Relaxed structures from a DFT study of C on Si's site next to Sb on Si's site in Si (Fd-3m)

They can include metastable forms, forms that only their symmetry keeps from distorting, and reference structures, such as a clean host or a free molecule. Many lattices were held, and may come from another functional. Learned potentials proposed many of the starting structures, and made any amorphous part.

A supercell with the defect (1 C, 1 Sb and 214 Si atoms, net moment 1 μB), relaxed in HSE06:
216
Lattice="16.3327 0 0 0 0 16.3327 0 -16.3327 0" pbc="T T T"
Si 0.682 -15.656 0.674
Si 6.118 -15.658 0.673
Si 11.564 -15.652 0.674
Si 3.399 -12.949 0.669
Si 8.845 -12.932 0.679
Si 14.291 -12.925 0.674
Si 0.685 -10.199 0.671
Si 6.124 -10.212 0.686
Si 11.572 -10.206 0.678
Si 3.407 -7.491 0.69
Si 8.853 -7.484 0.686
Si 14.298 -7.479 0.673
Si 0.687 -4.765 0.679
Si 6.13 -4.767 0.689
Si 11.589 -4.76 0.667
Si 3.404 -2.047 0.678
Si 8.837 -2.045 0.671
Si 14.295 -2.043 0.677
Si 4.762 -14.296 2.041
Si 10.206 -14.292 2.04
Si 15.653 -14.287 2.032
Si 2.045 -11.56 2.034
Si 7.486 -11.572 2.044
Si 12.93 -11.568 2.039
Si 10.21 -8.848 2.044
Si 15.657 -8.843 2.035
Si 2.044 -6.124 2.044
Si 12.936 -6.122 2.04
Si 4.763 -3.405 2.044
Si 10.199 -3.406 2.031
Si 15.655 -3.405 2.039
Si 2.043 -0.684 2.039
Si 7.482 -0.684 2.035
Si 12.925 -0.682 2.032
Si 4.765 -8.849 2.053
Si 7.487 -6.126 2.052
Si 3.401 -15.657 3.405
Si 8.839 -15.652 3.397
Si 14.285 -15.647 3.39
Si 0.68 -12.917 3.39
Si 6.12 -12.929 3.403
Si 11.566 -12.928 3.399
Si 3.399 -10.195 3.421
Si 8.845 -10.207 3.405
Si 14.291 -10.202 3.397
Si 0.684 -7.488 3.402
Si 6.121 -7.482 3.416
Si 11.568 -7.48 3.401
Si 3.401 -4.762 3.411
Si 8.835 -4.76 3.42
Si 14.294 -4.761 3.404
Si 0.682 -2.043 3.4
Si 6.127 -2.045 3.402
Si 11.554 -2.04 3.387
Si 12.912 -3.401 4.745
Si 15.647 -0.675 4.746
Si 2.04 -14.278 4.752
Si 7.482 -14.29 4.762
Si 12.926 -14.288 4.76
Si 4.761 -11.567 4.77
Si 10.206 -11.568 4.764
Si 15.654 -11.559 4.759
Si 2.046 -8.815 4.798
Si 7.484 -8.847 4.77
Si 12.928 -8.843 4.762
Si 4.756 -6.118 4.784
Si 10.207 -6.123 4.769
Si 15.655 -6.133 4.76
Si 2.038 -3.401 4.771
Si 7.456 -3.406 4.797
Si 4.772 -0.685 4.763
Si 10.198 -0.682 4.757
Si 6.126 -15.653 6.126
Si 0.658 -15.629 6.102
Si 11.555 -15.646 6.118
Si 3.401 -12.932 6.129
Si 8.839 -12.925 6.124
Si 14.285 -12.918 6.119
Si 0.684 -10.203 6.128
Si 6.116 -10.2 6.131
Si 11.564 -10.202 6.124
Si 8.84 -7.479 6.131
Si 14.292 -7.486 6.126
Si 0.685 -4.78 6.124
Si 11.571 -4.762 6.128
Si 3.419 -2.051 6.126
Si 8.844 -2.043 6.128
Si 14.259 -2.017 6.093
Si 3.393 -7.427 6.186
Si 6.07 -4.755 6.184
Si 15.561 -3.46 7.396
Si 2.098 -0.602 7.407
Si 4.771 -14.289 7.49
Si 10.198 -14.286 7.487
Si 15.648 -14.274 7.481
Si 2.044 -11.566 7.489
Si 7.481 -11.563 7.489
Si 12.926 -11.559 7.488
Si 4.759 -8.834 7.496
Si 10.202 -8.844 7.49
Si 15.656 -8.843 7.489
Si 7.476 -6.121 7.496
Si 12.926 -6.133 7.489
Si 10.206 -3.405 7.489
Si 7.484 -0.684 7.488
Si 12.911 -0.674 7.479
Si 2.045 -6.04 7.592
Si 4.684 -3.407 7.591
Si 8.842 -15.656 8.848
Si 14.261 -15.621 8.822
Si 0.682 -12.927 8.848
Si 11.554 -12.914 8.845
Si 14.295 -10.203 8.849
Si 11.567 -2.043 8.847
Si 3.421 -15.653 8.855
Si 6.127 -12.93 8.85
Si 3.404 -10.206 8.852
Si 8.837 -10.199 8.85
Si 0.686 -7.482 8.85
Si 6.113 -7.473 8.858
Si 11.568 -7.489 8.85
Si 8.846 -4.766 8.853
Si 14.289 -4.781 8.852
Si 6.124 -2.044 8.851
Sb 0.8 -2.174 8.98
Si 3.288 -4.646 9.12
Si 2.038 -14.299 10.205
Si 7.455 -14.325 10.212
Si 12.913 -14.273 10.207
Si 4.763 -11.572 10.21
Si 10.199 -11.558 10.212
Si 15.655 -11.567 10.21
Si 2.049 -8.844 10.215
Si 7.479 -8.839 10.214
Si 12.965 -8.814 10.211
Si 4.756 -6.116 10.239
Si 10.211 -6.125 10.21
Si 15.76 -6.039 10.209
Si 7.483 -3.411 10.216
Si 12.937 -3.4 10.204
Si 4.684 -0.785 10.212
Si 10.206 -0.684 10.21
Si 15.561 -0.59 10.266
C 2.3 -3.653 10.46
Si 0.959 -4.642 11.447
Si 3.289 -2.315 11.451
Si 0.685 -15.651 11.586
Si 6.07 -15.712 11.562
Si 11.571 -15.656 11.568
Si 3.4 -12.939 11.567
Si 8.836 -12.948 11.565
Si 14.295 -12.931 11.567
Si 0.686 -10.206 11.57
Si 6.131 -10.217 11.572
Si 11.588 -10.195 11.565
Si 3.423 -7.503 11.589
Si 8.856 -7.491 11.573
Si 14.354 -7.427 11.558
Si 6.143 -4.784 11.59
Si 11.577 -4.762 11.567
Si 8.845 -2.047 11.57
Si 14.288 -2.047 11.585
Si 15.76 -3.404 12.844
Si 2.045 -0.786 12.844
Si 4.757 -14.311 12.922
Si 10.207 -14.296 12.929
Si 15.655 -14.288 12.938
Si 2.044 -11.572 12.929
Si 7.489 -11.581 12.931
Si 12.936 -11.567 12.928
Si 4.777 -8.865 12.943
Si 10.22 -8.848 12.931
Si 15.663 -8.834 12.925
Si 2.073 -6.113 12.919
Si 7.505 -6.137 12.943
Si 12.952 -6.117 12.922
Si 4.755 -3.434 12.921
Si 10.211 -3.405 12.929
Si 7.475 -0.692 12.928
Si 12.927 -0.684 12.94
Si 3.394 -15.714 14.232
Si 14.353 -4.753 14.232
Si 8.84 -15.658 14.285
Si 14.292 -15.652 14.293
Si 0.683 -12.93 14.293
Si 6.121 -12.944 14.287
Si 11.57 -12.929 14.286
Si 3.406 -10.217 14.296
Si 8.853 -10.212 14.29
Si 14.298 -10.2 14.282
Si 0.693 -7.471 14.277
Si 6.134 -7.494 14.3
Si 11.584 -7.482 14.286
Si 3.423 -4.783 14.309
Si 8.856 -4.767 14.296
Si 6.112 -2.053 14.278
Si 0.685 -2.044 14.288
Si 11.567 -2.044 14.294
Si 2.046 -14.326 15.619
Si 12.929 -14.29 15.649
Si 15.656 -11.562 15.648
Si 2.048 -8.838 15.644
Si 12.937 -8.846 15.65
Si 15.663 -6.12 15.64
Si 2.049 -3.41 15.648
Si 7.478 -3.409 15.644
Si 12.966 -3.405 15.62
Si 4.76 -0.691 15.639
Si 10.202 -0.684 15.65
Si 15.654 -0.684 15.648
Si 7.485 -14.297 15.651
Si 4.765 -11.581 15.655
Si 10.21 -11.571 15.652
Si 7.494 -8.853 15.66
Si 4.777 -6.137 15.67
Si 10.22 -6.126 15.653
